Relaxed point defects in Ba2La3Si3O12F (P63/m)

Each is one defect in a periodic cell, named by the atoms that it adds and removes. Nearby atoms may have rearranged, and its site needn't be the most stable one. Unless it was free, the lattice is the bulk crystal's, which may come from another functional.

One Si vacancy (Ba8F4La12O48Si11, charge -3, atomic moments summing to 0.8 μB), loosely relaxed in r2SCAN:
83
Lattice="4.9683 -8.6054 0 -4.9683 -8.6054 0 0 0 -14.7902" pbc="T T T"
Ba 0.154 -11.523 -14.702
O -3.671 -10.09 -14.392
O 0.877 -14.29 -14.262
O 2.112 -9.35 -14.282
F -0.143 -16.872 -12.923
Si 1.804 -13.903 -12.944
O -1.441 -12.653 -12.945
O 2.151 -12.317 -12.947
O -0.214 -9.429 -12.948
Si 1.32 -8.817 -12.945
La -2.569 -8.67 -12.945
O 1.264 -7.193 -12.946
O -1.834 -6.221 -12.943
La 3.562 -6.213 -12.944
O 0.728 -4.173 -12.947
La -0.562 -2.138 -12.946
O 0.878 -14.283 -11.622
O 2.104 -9.35 -11.605
O -3.655 -10.107 -11.499
Ba 0.15 -11.521 -11.185
Ba -0.021 -5.784 -11.075
O -2.045 -7.754 -10.477
O 2.912 -6.534 -10.481
O -0.804 -2.983 -10.475
La -3.713 -10.728 -9.383
La 1.201 -15.044 -9.303
O -1.264 -10.071 -9.347
La 2.47 -8.698 -9.311
O -0.582 -13.3 -9.231
O 1.871 -11.103 -9.182
Si -1.258 -8.454 -9.23
O 0.272 -7.872 -9.17
Si 2.979 -5.496 -9.213
O 1.7 -4.491 -9.239
Si -1.717 -3.343 -9.179
O -1.978 -4.954 -9.129
F 4.926 -8.586 -9.018
O -2.085 -7.931 -7.907
O 2.876 -6.483 -7.9
O -0.808 -2.907 -7.88
Ba -0.046 -11.469 -7.405
Ba 0.028 -5.741 -7.427
O 0.78 -14.412 -6.833
O -2.828 -10.712 -6.833
O 2.117 -9.371 -6.836
Si 1.691 -13.948 -5.545
O -1.673 -12.759 -5.545
O 1.881 -12.322 -5.545
Si -2.943 -11.719 -5.545
O -0.236 -9.396 -5.545
Si 1.283 -8.793 -5.546
La -2.466 -8.564 -5.547
O 1.268 -7.174 -5.547
La 3.668 -6.501 -5.548
O -1.851 -6.111 -5.545
O 0.626 -3.927 -5.546
La -1.216 -2.235 -5.546
F -0.002 -0.046 -5.539
O 0.78 -14.411 -4.258
O -2.829 -10.711 -4.258
O 2.116 -9.37 -4.255
Ba -0.047 -11.467 -3.686
Ba 0.028 -5.742 -3.668
O -2.087 -7.933 -3.186
O 2.875 -6.484 -3.195
O -0.809 -2.91 -3.217
F 4.926 -8.588 -2.088
O -1.982 -4.954 -1.967
O -0.581 -13.301 -1.865
O 1.872 -11.102 -1.913
Si -1.259 -8.455 -1.864
O 0.272 -7.874 -1.926
Si 2.979 -5.496 -1.883
O 1.701 -4.49 -1.857
Si -1.717 -3.344 -1.918
La 1.2 -15.047 -1.795
La 2.471 -8.696 -1.788
La -3.715 -10.728 -1.714
O -1.267 -10.071 -1.745
O -2.043 -7.752 -0.619
O 2.914 -6.534 -0.615
O -0.802 -2.987 -0.622
Ba -0.024 -5.784 -0.025

One interstitial F atom (Ba8F5La12O48Si12, charge -1), loosely relaxed in r2SCAN:
85
Lattice="4.9683 -8.6054 0 -4.9683 -8.6054 0 0 0 -14.7902" pbc="T T T"
Ba -0.005 -11.46 -14.747
O 0.779 -14.357 -14.228
O -2.889 -10.706 -14.236
O 2.091 -9.354 -14.234
F -0.002 -17.203 -13.008
Si 1.695 -13.925 -12.932
O -1.699 -12.725 -12.924
O 1.926 -12.306 -12.929
Si -2.986 -11.713 -12.937
O -0.248 -9.365 -12.918
Si 1.278 -8.768 -12.926
La -2.471 -8.533 -12.93
O 1.271 -7.147 -12.937
La 3.651 -6.467 -12.914
O -1.867 -6.124 -12.93
O 0.586 -3.925 -12.941
La -1.207 -2.191 -12.929
O 0.778 -14.364 -11.638
O -2.914 -10.691 -11.648
O 2.126 -9.341 -11.641
Ba -0.008 -11.45 -11.105
Ba 0.002 -5.751 -11.051
O -0.807 -2.907 -10.566
O -2.064 -7.841 -10.536
O 2.851 -6.462 -10.533
F 0.002 -17.198 -9.765
O 1.847 -11.071 -9.252
O 1.692 -4.405 -9.263
Si -1.733 -3.293 -9.264
La 1.174 -15.042 -9.225
O -0.587 -13.283 -9.235
La -3.712 -10.691 -9.235
O -1.309 -10.066 -9.23
Si -1.274 -8.444 -9.223
O 0.247 -7.851 -9.193
Si 2.954 -5.447 -9.246
O -1.975 -4.91 -9.231
La 2.519 -8.654 -9.109
O -2.159 -7.883 -7.952
O -0.803 -2.835 -7.987
O 2.818 -6.442 -7.949
Ba -0.014 -5.705 -7.415
Ba -0.037 -11.468 -7.344
F 4.416 -8.598 -7.069
O 1.827 -9.458 -6.863
O 0.79 -14.369 -6.813
O -2.946 -10.691 -6.793
O -1.759 -12.805 -5.587
O 1.989 -12.29 -5.579
La 3.78 -10.655 -5.607
O 1.258 -7.156 -5.577
La 3.709 -6.572 -5.564
Si 1.723 -13.899 -5.536
Si -3.006 -11.751 -5.529
Si 1.168 -8.772 -5.531
La -2.577 -8.544 -5.496
O -1.871 -6.156 -5.527
O 0.52 -3.884 -5.532
O -0.364 -9.319 -5.392
F -4.904 -8.608 -4.567
O 2.093 -9.324 -4.285
O 0.793 -14.279 -4.233
O -2.836 -10.786 -4.209
Ba -0.026 -11.509 -3.728
Ba -0.003 -5.724 -3.68
O -2.152 -7.858 -3.102
O 2.901 -6.509 -3.118
O -0.793 -2.799 -3.124
O 1.842 -11.068 -1.855
La -3.682 -10.725 -1.865
La 2.47 -8.667 -1.868
O 0.247 -7.836 -1.87
O -1.956 -4.89 -1.87
O 1.686 -4.469 -1.852
Si -1.718 -3.27 -1.851
La 1.18 -15.018 -1.849
O -0.598 -13.286 -1.817
O -1.282 -10.056 -1.834
Si -1.274 -8.437 -1.837
Si 2.965 -5.488 -1.829
F 4.961 -8.595 -1.561
O -2.068 -7.837 -0.525
O 2.854 -6.49 -0.53
O -0.808 -2.866 -0.54
Ba -0.008 -5.732 -0.026

One interstitial O atom (Ba8F4La12O49Si12, charge -2), loosely relaxed in r2SCAN:
85
Lattice="4.9683 -8.6054 0 -4.9683 -8.6054 0 0 0 -14.7902" pbc="T T T"
Ba -0.007 -11.473 -14.759
O 2.068 -9.357 -14.292
O 0.793 -14.363 -14.239
O -2.885 -10.713 -14.238
F -0.003 -17.199 -13.028
O -0.253 -9.354 -12.954
Si 1.285 -8.78 -12.964
Si 1.708 -13.931 -12.943
O -1.672 -12.706 -12.905
O 1.926 -12.313 -12.937
Si -2.971 -11.709 -12.93
La -2.47 -8.527 -12.937
O 1.288 -7.159 -12.944
La 3.66 -6.461 -12.9
O -1.848 -6.12 -12.941
O 0.614 -3.942 -12.928
La -1.202 -2.191 -12.932
O 0.801 -14.393 -11.652
O -2.912 -10.665 -11.656
O 2.131 -9.396 -11.709
Ba 0.039 -11.394 -11.1
Ba 0.023 -5.783 -11.043
O 2.862 -6.444 -10.554
O -0.804 -2.91 -10.592
O -2.02 -7.836 -10.543
F -4.944 -8.573 -9.794
O -0.572 -13.27 -9.284
Si 2.955 -5.408 -9.291
O -1.96 -4.914 -9.26
O 1.708 -4.35 -9.334
Si -1.723 -3.293 -9.287
La 1.184 -15.036 -9.227
O 1.862 -11.071 -9.236
La -3.709 -10.649 -9.235
O -1.297 -10.058 -9.228
Si -1.249 -8.434 -9.211
O 0.266 -7.841 -9.142
La 2.625 -8.644 -8.845
O -2.183 -7.893 -7.964
O 2.78 -6.337 -7.958
O -0.779 -2.842 -8.019
Ba 0.006 -5.664 -7.43
Ba -0.075 -11.513 -7.342
O 4.192 -8.584 -6.947
O 0.818 -14.344 -6.839
O -2.948 -10.694 -6.788
O 1.652 -9.564 -6.829
La 3.786 -10.56 -5.656
Si 1.741 -13.884 -5.55
O -1.761 -12.805 -5.576
O 1.983 -12.278 -5.574
O 1.243 -7.176 -5.623
La 3.739 -6.671 -5.614
O -1.855 -6.148 -5.551
Si -3.007 -11.758 -5.523
Si 1.094 -8.784 -5.507
La -2.635 -8.532 -5.499
O 0.515 -3.878 -5.532
O -0.443 -9.286 -5.306
F -4.871 -8.628 -4.379
O 2.042 -9.314 -4.271
O 0.824 -14.308 -4.25
O -2.85 -10.79 -4.202
Ba -0.032 -11.524 -3.745
Ba 0.01 -5.724 -3.705
O -2.159 -7.86 -3.093
O 2.891 -6.534 -3.103
O -0.777 -2.785 -3.1
La 1.188 -15.031 -1.88
O 1.845 -11.095 -1.859
La -3.692 -10.713 -1.881
La 2.478 -8.677 -1.884
O 0.248 -7.831 -1.875
O -1.939 -4.907 -1.882
O 1.693 -4.464 -1.861
O -0.596 -13.302 -1.832
O -1.273 -10.056 -1.838
Si -1.27 -8.438 -1.838
Si 2.962 -5.498 -1.831
Si -1.71 -3.285 -1.849
F 4.957 -8.595 -1.48
O -2.063 -7.844 -0.523
O 2.846 -6.473 -0.514
O -0.813 -2.901 -0.523
Ba 0.007 -5.731 -0.033

One interstitial O atom (Ba8F4La12O49Si12, charge -1, atomic moments summing to 0.8 μB), loosely relaxed in r2SCAN:
85
Lattice="4.9683 -8.6054 0 -4.9683 -8.6054 0 0 0 -14.7902" pbc="T T T"
Ba -0.001 -11.463 -14.756
O 0.789 -14.35 -14.237
O -2.881 -10.705 -14.238
O 2.099 -9.348 -14.241
F 0.001 -17.192 -12.978
Si 1.707 -13.92 -12.942
O -1.686 -12.71 -12.913
O 1.938 -12.302 -12.936
Si -2.976 -11.704 -12.933
O -0.242 -9.358 -12.931
Si 1.285 -8.763 -12.934
La -2.462 -8.528 -12.936
O 1.284 -7.143 -12.937
La 3.662 -6.449 -12.919
O -1.857 -6.121 -12.94
O 0.598 -3.92 -12.936
La -1.197 -2.185 -12.928
O 0.789 -14.362 -11.652
O -2.911 -10.669 -11.654
O 2.122 -9.349 -11.651
Ba 0.023 -11.434 -11.099
Ba 0.005 -5.744 -11.065
O -0.801 -2.868 -10.562
O -2.073 -7.84 -10.545
O 2.878 -6.462 -10.542
F -4.95 -8.571 -9.6
La 1.188 -15.014 -9.252
O -0.576 -13.269 -9.255
Si 2.958 -5.422 -9.272
O -1.962 -4.911 -9.272
O 1.705 -4.375 -9.338
Si -1.71 -3.292 -9.259
O 1.872 -11.067 -9.225
La -3.702 -10.691 -9.243
O -1.296 -10.054 -9.234
Si -1.28 -8.432 -9.227
O 0.233 -7.824 -9.196
La 2.51 -8.624 -9.109
O -2.17 -7.879 -7.958
O 2.772 -6.365 -7.954
O -0.756 -2.918 -7.977
Ba 0.015 -5.683 -7.417
Ba -0.044 -11.474 -7.35
O 3.841 -8.703 -6.961
O 1.781 -9.473 -6.866
O 0.779 -14.437 -6.813
O -2.964 -10.679 -6.786
O -1.738 -12.782 -5.589
O 1.944 -12.31 -5.607
O 1.244 -7.166 -5.56
La 3.681 -6.584 -5.56
La -1.191 -2.11 -5.59
Si 1.707 -13.923 -5.546
Si -2.993 -11.741 -5.52
Si 1.169 -8.776 -5.5
La -2.534 -8.536 -5.494
O -1.862 -6.14 -5.54
O 0.549 -3.902 -5.51
O -0.35 -9.351 -5.383
F -4.83 -8.604 -4.684
O 2.089 -9.337 -4.267
O 0.801 -14.294 -4.227
O -2.826 -10.785 -4.195
Ba -0.018 -11.519 -3.725
Ba -0.007 -5.724 -3.68
O -2.12 -7.848 -3.107
O 2.897 -6.516 -3.114
O -0.78 -2.813 -3.113
La 1.196 -15.016 -1.86
La -3.666 -10.729 -1.865
La 2.476 -8.67 -1.854
O 0.258 -7.831 -1.854
O -1.943 -4.893 -1.855
O -0.594 -13.294 -1.821
O 1.855 -11.072 -1.846
O -1.268 -10.052 -1.834
Si -1.262 -8.435 -1.833
Si 2.969 -5.492 -1.83
O 1.69 -4.472 -1.848
Si -1.707 -3.273 -1.839
F 0.003 -17.202 -1.627
O -2.074 -7.842 -0.53
O 2.862 -6.489 -0.526
O -0.796 -2.865 -0.531
Ba 0 -5.728 -0.018

One interstitial Ba atom (Ba9F4La12O48Si12, charge +2), relaxed in r2SCAN:
85
Lattice="4.9683 -8.6054 0 -4.9683 -8.6054 0 0 0 -14.7902" pbc="T T T"
Ba -0.022 -11.475 -14.771
Ba -0.024 -5.735 -14.767
O 0.763 -14.375 -14.244
O -2.937 -10.705 -14.24
O 2.1 -9.337 -14.239
Si 1.696 -13.903 -12.983
O -1.707 -12.758 -12.998
O 1.934 -12.291 -12.995
Si -2.986 -11.751 -12.981
O -0.293 -9.371 -12.998
Si 1.22 -8.768 -12.981
F 4.947 -8.603 -12.99
La -2.495 -8.533 -12.962
La 3.632 -6.482 -12.963
La -1.206 -2.195 -12.961
O 1.244 -7.156 -12.918
O -1.89 -6.128 -12.919
O 0.574 -3.929 -12.914
O 0.764 -14.274 -11.671
O -2.839 -10.759 -11.668
O 2.005 -9.389 -11.668
Ba -0.021 -11.472 -11.188
Ba -0.029 -5.737 -11.056
O -2.088 -7.8 -10.568
O 2.79 -6.485 -10.575
O -0.784 -2.923 -10.57
F 4.952 -8.605 -9.87
La -3.598 -10.926 -9.451
La 1.278 -14.851 -9.449
La 2.24 -8.646 -9.449
O -0.604 -13.302 -9.275
O 1.854 -11.043 -9.263
O -1.326 -10.056 -9.265
Si -1.394 -8.437 -9.224
Si 3 -5.569 -9.228
Si -1.683 -3.2 -9.225
O 0.12 -7.813 -9.103
O -1.91 -4.821 -9.1
O 1.7 -4.576 -9.096
O -2.367 -7.92 -7.998
O 3.055 -6.677 -8.01
O -0.741 -2.622 -8.003
Ba -0.026 -11.48 -7.411
Ba 4.944 -8.613 -7.378
Ba -0.033 -5.731 -7.335
O 0.694 -14.587 -6.748
O -3.086 -10.542 -6.745
O 2.327 -9.285 -6.744
O -1.755 -12.649 -5.647
O 1.855 -12.385 -5.646
O -0.166 -9.399 -5.646
Si 1.632 -14.008 -5.523
Si -3.048 -11.646 -5.522
Si 1.345 -8.771 -5.524
O 1.275 -7.151 -5.487
O -1.905 -6.161 -5.479
O 0.549 -3.902 -5.476
La -2.288 -8.562 -5.302
La 3.555 -6.298 -5.299
La -1.332 -2.361 -5.292
F 4.96 -8.606 -4.889
O 0.731 -14.286 -4.18
O -2.837 -10.727 -4.177
O 2.04 -9.402 -4.177
Ba -0.026 -11.474 -3.691
Ba -0.022 -5.741 -3.562
O -2.054 -7.822 -3.079
O 2.797 -6.457 -3.079
O -0.812 -2.933 -3.076
La 1.158 -15.014 -1.79
O -0.623 -13.281 -1.831
O 1.842 -11.083 -1.831
La -3.681 -10.73 -1.786
O -1.295 -10.053 -1.827
La 2.448 -8.677 -1.785
F 4.944 -8.607 -1.766
Si -1.267 -8.441 -1.766
O 0.246 -7.84 -1.755
Si 2.937 -5.461 -1.77
O -1.983 -4.92 -1.76
O 1.659 -4.453 -1.758
Si -1.746 -3.309 -1.766
O -2.146 -7.869 -0.509
O 2.883 -6.504 -0.508
O -0.814 -2.839 -0.504

One interstitial Ba atom (Ba9F4La12O48Si12, charge +1, atomic moments summing to 0.7 μB), relaxed in r2SCAN:
85
Lattice="4.9683 -8.6054 0 -4.9683 -8.6054 0 0 0 -14.7902" pbc="T T T"
Ba -0.022 -11.472 -14.768
Ba -0.026 -5.739 -14.77
O 0.767 -14.367 -14.251
O 2.092 -9.344 -14.251
O -2.93 -10.712 -14.24
Si 1.691 -13.908 -12.978
O -1.704 -12.759 -12.991
O 1.933 -12.296 -12.989
Si -2.985 -11.753 -12.976
O -0.287 -9.374 -12.987
Si 1.23 -8.777 -12.978
F 4.951 -8.607 -13.022
La 3.639 -6.484 -12.952
La -1.205 -2.198 -12.952
La -2.492 -8.537 -12.949
O 1.25 -7.164 -12.92
O -1.892 -6.129 -12.918
O 0.578 -3.939 -12.915
O 0.75 -14.293 -11.682
O -2.849 -10.758 -11.667
O 2.033 -9.399 -11.681
Ba -0.01 -11.475 -11.17
Ba -0.028 -5.757 -11.043
O -2.069 -7.818 -10.571
O 2.806 -6.474 -10.57
O -0.786 -2.932 -10.57
F 0.001 -0.007 -9.938
La 1.245 -14.903 -9.418
La -3.617 -10.905 -9.431
La 2.307 -8.663 -9.412
O -0.614 -13.283 -9.27
O 1.859 -11.075 -9.263
O -1.325 -10.065 -9.265
Si -1.365 -8.444 -9.223
Si 2.989 -5.547 -9.227
Si -1.685 -3.242 -9.227
O 0.15 -7.829 -9.116
O -1.908 -4.862 -9.13
O 1.684 -4.559 -9.123
O -2.313 -7.914 -7.988
O 3.021 -6.631 -7.99
O -0.742 -2.7 -7.992
Ba -0.013 -11.466 -7.402
Ba 4.942 -8.608 -7.37
Ba -0.039 -5.744 -7.35
O 0.694 -14.514 -6.756
O -3.065 -10.582 -6.761
O 2.264 -9.294 -6.761
O -1.733 -12.654 -5.625
O 1.855 -12.349 -5.621
O -0.2 -9.382 -5.634
Si 1.635 -13.969 -5.522
Si -3.037 -11.663 -5.522
Si 1.314 -8.767 -5.526
O 1.274 -7.145 -5.484
O -1.907 -6.133 -5.484
O 0.565 -3.926 -5.478
La -2.361 -8.544 -5.343
La 3.569 -6.307 -5.318
La -1.298 -2.311 -5.338
F 4.92 -8.601 -4.806
O 0.737 -14.276 -4.178
O -2.851 -10.736 -4.179
O 2.02 -9.392 -4.179
Ba -0.022 -11.451 -3.701
Ba -0.037 -5.738 -3.576
O -2.079 -7.813 -3.069
O 2.805 -6.455 -3.08
O -0.8 -2.916 -3.069
La 1.161 -15.01 -1.799
O -0.627 -13.272 -1.831
O 1.844 -11.081 -1.828
La -3.685 -10.73 -1.801
O -1.299 -10.047 -1.824
La 2.451 -8.673 -1.804
Si -1.276 -8.433 -1.771
O 0.242 -7.838 -1.764
Si 2.937 -5.459 -1.771
O -1.979 -4.915 -1.762
O 1.655 -4.455 -1.761
Si -1.738 -3.303 -1.771
F 4.944 -8.603 -1.727
O -2.135 -7.863 -0.498
O 2.88 -6.499 -0.508
O -0.814 -2.844 -0.498

One interstitial La atom (Ba8F4La13O48Si12, charge +3), relaxed in r2SCAN:
85
Lattice="4.9683 -8.6054 0 -4.9683 -8.6054 0 0 0 -14.7902" pbc="T T T"
Ba -0.003 -5.718 -14.779
O 0.787 -14.376 -14.265
O -2.93 -10.687 -14.262
O 2.128 -9.307 -14.258
Si 1.719 -13.886 -13.012
O -1.692 -12.743 -13.024
O 1.951 -12.275 -13.028
Si -2.97 -11.735 -13.005
O -0.277 -9.353 -13.028
Si 1.234 -8.749 -13.006
La -2.479 -8.516 -12.997
La 3.653 -6.463 -12.997
La -1.19 -2.183 -12.991
F -0.006 -17.193 -12.936
O 1.261 -7.138 -12.919
O -1.867 -6.109 -12.927
O 0.589 -3.912 -12.919
O 0.784 -14.246 -11.697
O -2.812 -10.743 -11.692
O 2.009 -9.384 -11.69
Ba -0.003 -11.459 -11.236
Ba -0.007 -5.715 -11.065
O -2.066 -7.767 -10.584
O 2.803 -6.478 -10.583
O -0.753 -2.909 -10.571
F 4.963 -8.597 -9.718
La 1.342 -14.787 -9.501
La -3.561 -10.957 -9.493
La 2.195 -8.625 -9.492
O -0.547 -13.301 -9.298
O 1.864 -11.003 -9.284
O -1.321 -10.058 -9.303
Si -1.432 -8.445 -9.234
Si 3.073 -5.59 -9.234
Si -1.657 -3.121 -9.222
O 0.064 -7.801 -9.022
O -1.861 -4.738 -9.017
O 1.775 -4.609 -9.023
O -2.527 -8.015 -8.059
O 3.244 -6.754 -8.057
O -0.73 -2.405 -8.041
Ba -0.022 -11.463 -7.466
La 4.953 -8.581 -7.401
Ba -0.001 -5.707 -7.325
O -3.218 -10.44 -6.756
O 0.72 -14.787 -6.74
O 2.512 -9.159 -6.741
O -1.784 -12.583 -5.759
O 1.836 -12.44 -5.775
O -0.077 -9.366 -5.772
Si 1.644 -14.057 -5.566
Si -3.078 -11.589 -5.565
Si 1.419 -8.725 -5.565
O 1.315 -7.11 -5.503
O -1.874 -6.169 -5.505
O 0.537 -3.869 -5.498
La -2.214 -8.553 -5.308
La 3.551 -6.228 -5.289
La -1.358 -2.391 -5.293
F 0.001 -0.003 -5.085
O 0.743 -14.272 -4.214
O -2.808 -10.694 -4.22
O 2.056 -9.397 -4.214
Ba -0.007 -11.456 -3.728
Ba -0.008 -5.72 -3.56
O -2.023 -7.797 -3.108
O 2.801 -6.438 -3.098
O -0.793 -2.932 -3.099
F -0.007 -17.194 -1.867
O -0.6 -13.267 -1.875
O 1.855 -11.066 -1.872
O -1.274 -10.04 -1.873
La 1.181 -14.998 -1.801
La -3.661 -10.715 -1.8
La 2.466 -8.661 -1.797
Si -1.248 -8.428 -1.791
O 0.264 -7.825 -1.767
Si 2.959 -5.442 -1.786
O -1.963 -4.901 -1.766
O 1.681 -4.434 -1.773
Si -1.731 -3.29 -1.785
O -2.142 -7.87 -0.538
O 2.913 -6.488 -0.529
O -0.801 -2.797 -0.531
Ba -0.008 -11.458 -0.019

One interstitial La atom (Ba8F4La13O48Si12, charge +2, atomic moments summing to 0.7 μB), loosely relaxed in r2SCAN:
85
Lattice="4.9683 -8.6054 0 -4.9683 -8.6054 0 0 0 -14.7902" pbc="T T T"
Ba -0.007 -5.727 -14.782
O 0.787 -14.37 -14.266
O -2.92 -10.695 -14.266
O 2.123 -9.315 -14.266
F 0.001 -17.2 -12.976
Si 1.716 -13.893 -13.003
O -1.685 -12.746 -13.022
O 1.952 -12.281 -13.023
Si -2.966 -11.741 -13.007
O -0.266 -9.351 -13.018
Si 1.251 -8.755 -12.997
La -2.474 -8.52 -12.985
La 3.661 -6.469 -12.984
La -1.189 -2.187 -12.987
O 1.273 -7.142 -12.928
O -1.867 -6.114 -12.933
O 0.597 -3.926 -12.929
O 0.781 -14.267 -11.696
O -2.82 -10.746 -11.697
O 2.044 -9.385 -11.695
Ba 0.009 -11.456 -11.227
Ba -0.002 -5.754 -11.063
O -2.034 -7.78 -10.588
O 2.832 -6.479 -10.576
O -0.759 -2.943 -10.594
F -4.909 -8.629 -9.794
La 1.299 -14.852 -9.459
La -3.574 -10.955 -9.483
La 2.303 -8.652 -9.439
O -0.565 -13.274 -9.292
O 1.868 -11.04 -9.302
O -1.33 -10.069 -9.299
Si -1.387 -8.45 -9.238
Si 3.063 -5.573 -9.229
Si -1.663 -3.178 -9.244
O -1.873 -4.793 -9.063
O 0.123 -7.839 -9.049
O 1.745 -4.612 -9.048
O -0.733 -2.502 -8.052
O -2.431 -7.977 -8.039
O 3.217 -6.707 -8.029
Ba 0.01 -11.435 -7.455
La -0.007 -17.189 -7.398
Ba -0.027 -5.74 -7.338
O -3.219 -10.474 -6.771
O 2.422 -9.198 -6.756
O 0.722 -14.681 -6.74
O -1.757 -12.57 -5.744
O 1.857 -12.384 -5.734
O -0.132 -9.338 -5.746
Si -3.073 -11.605 -5.568
Si 1.377 -8.726 -5.558
Si 1.65 -14 -5.548
O 1.318 -7.107 -5.5
O -1.879 -6.134 -5.49
O 0.553 -3.9 -5.503
La -2.311 -8.525 -5.358
La 3.562 -6.224 -5.31
La -1.311 -2.326 -5.336
F 4.903 -8.553 -5.003
O 0.746 -14.234 -4.198
O -2.842 -10.697 -4.222
O 2.026 -9.393 -4.207
Ba -0.007 -11.426 -3.735
Ba -0.022 -5.721 -3.57
O -2.055 -7.793 -3.1
O 2.807 -6.433 -3.097
O -0.793 -2.912 -3.1
O -0.609 -13.252 -1.865
O 1.854 -11.063 -1.863
O -1.286 -10.035 -1.866
La 1.175 -14.994 -1.808
La -3.671 -10.711 -1.81
La 2.463 -8.658 -1.809
F 4.956 -8.584 -1.823
Si -1.263 -8.422 -1.798
O 0.255 -7.827 -1.777
Si 2.955 -5.437 -1.787
O -1.964 -4.897 -1.77
O 1.672 -4.433 -1.773
Si -1.729 -3.285 -1.793
O -2.135 -7.862 -0.529
O 2.907 -6.482 -0.528
O -0.8 -2.807 -0.53
Ba -0.004 -11.451 -0.009

One interstitial Si atom (Ba8F4La12O48Si13, charge +4), loosely relaxed in r2SCAN:
85
Lattice="4.9683 -8.6054 0 -4.9683 -8.6054 0 0 0 -14.7902" pbc="T T T"
Ba -0.044 -11.436 -14.77
Ba 0.004 -5.818 -14.766
O -2.899 -10.704 -14.277
O 0.724 -14.312 -14.208
O 2.077 -9.31 -14.155
Si 1.702 -13.878 -12.961
O 1.976 -12.275 -12.997
Si -3.031 -11.711 -12.978
La -2.481 -8.579 -13.013
O -1.926 -6.166 -12.996
O 0.527 -3.907 -13.02
La -1.184 -2.161 -12.974
F -0.015 -17.147 -12.907
O -1.735 -12.705 -12.886
O -0.257 -9.357 -12.883
La 3.659 -6.422 -12.95
Si 1.256 -8.75 -12.844
O 1.304 -7.137 -12.783
O -3.021 -10.678 -11.69
O 0.812 -14.23 -11.605
O 2.098 -9.39 -11.581
Ba 0.038 -11.446 -11.171
Ba -0.143 -5.681 -11.149
O -2.06 -7.788 -10.595
O -0.822 -2.853 -10.527
O 3.263 -6.528 -10.432
La -3.673 -6.512 -9.471
O -1.314 -10.051 -9.411
O 1.628 -4.538 -9.41
La -3.69 -10.733 -9.335
La 2.537 -8.786 -9.33
Si -1.229 -8.44 -9.331
O 0.322 -7.907 -9.271
Si 2.897 -5.468 -9.325
O 1.857 -11.084 -9.231
F -4.941 -8.611 -9.179
O -1.995 -4.925 -9.218
Si -1.718 -3.315 -9.231
O -0.729 -13.193 -8.706
O -2.049 -7.889 -8.011
O -0.782 -2.891 -7.95
O 2.904 -6.328 -7.831
Ba 0.083 -10.868 -7.404
Ba -0.063 -5.833 -7.418
Si -0.99 -13.87 -7.186
O -2.755 -10.761 -6.976
O 2.154 -9.297 -6.85
O 0.417 -14.51 -6.695
O -1.596 -12.935 -6.015
O 1.737 -12.339 -5.725
Si -2.916 -11.798 -5.74
O -2.045 -6.161 -5.672
O 0.675 -3.994 -5.663
La -1.22 -2.35 -5.6
Si 1.579 -13.925 -5.501
F -4.778 -8.923 -5.472
La -2.366 -8.606 -5.522
Si 1.433 -8.648 -5.515
O 1.522 -7.037 -5.512
O -0.097 -9.188 -5.39
La 3.805 -7.129 -4.611
O -2.591 -10.968 -4.389
O 2.414 -9.173 -4.288
O 0.759 -14.309 -4.156
Ba -0.025 -11.518 -3.701
Ba 0.003 -5.73 -3.66
O -0.787 -2.961 -3.257
O -2.114 -7.851 -3.198
O 2.579 -6.441 -2.919
F -0.192 -16.866 -2.473
O 1.826 -11.051 -1.949
La -3.656 -10.727 -1.887
O -1.324 -10.083 -1.911
Si -1.309 -8.466 -1.898
Si -1.701 -3.198 -1.902
O -0.639 -13.333 -1.827
O 0.208 -7.877 -1.827
La 1.288 -14.905 -1.717
Si 2.889 -5.427 -1.661
O -1.879 -4.814 -1.714
O 1.64 -4.383 -1.664
La 2.392 -8.703 -1.628
O -0.828 -2.465 -0.708
O -2.196 -7.916 -0.615
O 2.83 -6.47 -0.404
